Relaxed point defects in Na3SbO (Cm)

Each is one defect in a periodic cell, named by the atoms that it adds and removes. Nearby atoms may have rearranged, and its site needn't be the most stable one. Unless it was free, the lattice is the bulk crystal's, which may come from another functional.

One interstitial H atom (HNa36O12Sb12, charge -1), relaxed in r2SCAN+rVV10:
61
Lattice="3.3603 0 8.927 -7.4341 -8.0011 4.3368 7.4341 -8.0011 -4.3368" pbc="T T T"
Na 2.852 -10.789 -1.272
Na 6.882 -7.825 -1.167
Na 2.755 -5.123 -1.178
O 4.771 -9.31 -1.092
O 4.552 -6.502 -0.845
Sb 3.905 -8.047 0.106
Na 1.32 -2.415 0.697
Na 1.1 -13.708 0.866
Na 5.905 -10.318 0.852
Na 5.831 -5.701 1.05
H -1.148 -14.409 1.091
Na 1.059 -7.995 1.37
O 5.254 -8.052 1.48
Na 2.617 -11.114 2.046
Na -1.905 -2.981 1.976
Na 2.617 -4.916 2.137
Na -1.962 -12.879 2.252
Na -2.153 -7.96 2.659
Na 7.007 -8.073 2.807
Na -0.016 -10.845 3.172
Na -0.081 -5.164 3.16
O 1.857 -9.437 3.344
Na -5.116 -8.034 3.293
O 1.792 -6.604 3.324
Na 4.055 -8.047 3.502
Sb -2.981 -10.627 4.384
Sb 1.055 -8.029 4.408
Sb -3.032 -5.307 4.386
Sb 1.534 -2.694 4.409
Sb 1.515 -13.369 4.459
Sb 6.071 -10.688 4.504
Sb 10.212 -8.088 4.459
Sb 5.997 -5.338 4.506
Na 2.96 -10.394 5.314
Na 2.903 -5.65 5.307
O -6.633 -8.209 5.557
Na -1.766 -7.993 5.79
O 2.405 -7.997 5.78
Na 7.535 -7.763 5.976
Na 4.273 -3.122 6.372
Na -0.296 -4.865 6.513
Na 4.226 -12.913 6.564
Na -0.17 -11.159 6.555
Na -5.026 -8.086 6.988
Na 4.171 -7.997 7.074
Na -2.881 -10.814 7.517
Na -2.952 -5.2 7.581
Na 1.701 -2.799 7.619
O 3.596 -14.683 7.712
O -0.979 -9.427 7.745
O -1.025 -6.598 7.714
O 3.677 -1.466 7.665
Na 1.675 -13.282 7.947
Na 1.22 -7.976 7.856
Sb -1.787 -8.013 8.8
Sb 3.21 -10.604 8.856
Sb 3.189 -5.353 8.9
Na 0.133 -10.346 9.741
Na 0.061 -5.612 9.732
Na -4.633 -8.007 10.17
O -0.452 -7.985 10.184

One interstitial H atom (HNa72O24Sb24, charge +1), loosely relaxed in r2SCAN+rVV10:
121
Lattice="-7.9174 8.0011 -8.9904 -7.9174 -8.0011 -8.9904 -10.3111 8.0011 8.7369" pbc="T T T"
O -15.12 0.03 -16.658
Sb -14.315 2.684 -13.54
Na -17.433 2.369 -12.744
Na -13.064 0.019 -12.124
Na -16.089 4.923 -11.496
Na -11.568 -3.045 -11.409
Na -11.54 3.103 -11.427
Na -16.307 0.012 -10.867
Na -18.764 5.188 -10.487
Na -14.204 2.835 -10.342
Na -9.635 5.158 -10.26
Na -9.631 -5.146 -10.237
O -12.329 -1.393 -10.164
O -12.307 1.426 -10.185
O -16.872 6.6 -10.249
Na -10.121 0.024 -10.063
Sb -21.714 5.335 -9.203
Sb -13.093 0.028 -9.095
Sb -17.206 2.686 -9.13
Sb -12.621 5.317 -9.062
Sb -8.066 -2.655 -9.039
Sb -8.054 2.676 -9
Na -15.715 5.654 -8.279
Na -11.184 -2.336 -8.201
Na -11.182 2.375 -8.215
O -16.315 8.003 -7.782
Na -20.515 8.05 -7.797
Na -15.907 -0.003 -7.738
O -11.754 0.025 -7.714
Na -11.377 8.017 -7.661
Na -6.814 0.002 -7.614
Na -18.936 5.08 -7.285
Na -14.357 3.088 -7.051
Na -9.86 -4.892 -6.95
Na -9.853 4.92 -6.958
Na -23.743 8.038 -6.535
Na -10.056 0.035 -6.351
Na -14.618 7.991 -6.41
Na -16.993 2.843 -5.989
Na -21.684 5.225 -6.044
Na -21.637 10.833 -5.997
Na -12.513 5.184 -5.864
O -19.75 9.389 -5.854
Na -12.532 10.819 -5.913
Na -7.972 -2.806 -5.826
O -15.19 -1.406 -5.771
O -15.147 1.416 -5.799
Na -7.965 2.828 -5.795
O -19.734 6.538 -5.792
O -6.062 -1.412 -5.672
Na -12.97 0.003 -5.663
O -10.623 6.604 -5.718
Na -17.534 8.017 -5.728
O -10.648 9.423 -5.724
O -6.047 1.414 -5.647
Na -8.444 8.022 -5.615
Sb -20.003 2.767 -4.771
Sb -20.522 7.984 -4.76
Sb -10.956 -2.657 -4.652
Sb -15.962 0.025 -4.719
Sb -15.523 5.318 -4.685
Sb -15.502 10.66 -4.687
Sb -6.84 -0.004 -4.588
Sb -10.943 2.685 -4.611
Sb -6.378 5.333 -4.55
Sb -11.414 8.008 -4.642
Na -18.629 10.365 -3.885
Na -14.067 -2.343 -3.808
Na -14.052 2.369 -3.822
Na -18.549 5.735 -3.764
Na -4.959 -2.379 -3.694
Na -9.507 5.665 -3.747
Na -5.025 2.363 -3.634
O -19.192 8.027 -3.367
O -14.652 0.011 -3.31
Na -14.269 7.999 -3.27
O -10.078 8.019 -3.257
Na -9.696 0.019 -3.207
O -5.508 -0.009 -3.196
Na -17.234 3.085 -2.588
Na -12.736 4.92 -2.569
Na -12.755 11.074 -2.617
Na -17.286 12.891 -2.61
Na -8.234 3.115 -2.5
Na -12.94 0.027 -1.959
Na -17.491 8.081 -1.993
Na -3.858 -0.102 -1.776
Na -15.397 5.196 -1.482
Na -15.387 10.832 -1.478
O -18.116 1.397 -1.429
Na -10.86 2.829 -1.405
O -18.05 14.584 -1.373
Na -15.865 0.002 -1.26
Na -6.307 5.199 -1.348
O -13.507 6.6 -1.319
O -13.513 9.416 -1.332
Na -6.772 0.024 -1.157
O -8.964 1.421 -1.248
Na -11.32 7.998 -1.23
Sb -9.737 0.003 -0.175
Sb -13.847 2.679 -0.223
Sb -4.69 2.663 -0.15
Sb -14.292 8.012 -0.246
Sb -0.627 -0.009 -0.057
Sb -9.283 5.353 -0.137
Na -16.955 2.355 0.589
Na -12.411 5.627 0.63
Na -12.388 10.376 0.581
Na -16.929 13.663 0.608
Na -7.83 2.366 0.713
O -12.965 8.029 1.151
Na -15.643 4.89 1.806
Na -15.661 11.097 1.812
Na -11.065 3.094 1.894
Na -6.491 4.927 1.963
Na -11.172 7.918 2.377
Na -9.151 5.165 3.065
Na -14.207 7.905 3.164
Sb -12.143 5.37 4.248
H -12.877 9.453 5.125
Na -10.835 7.908 5.673
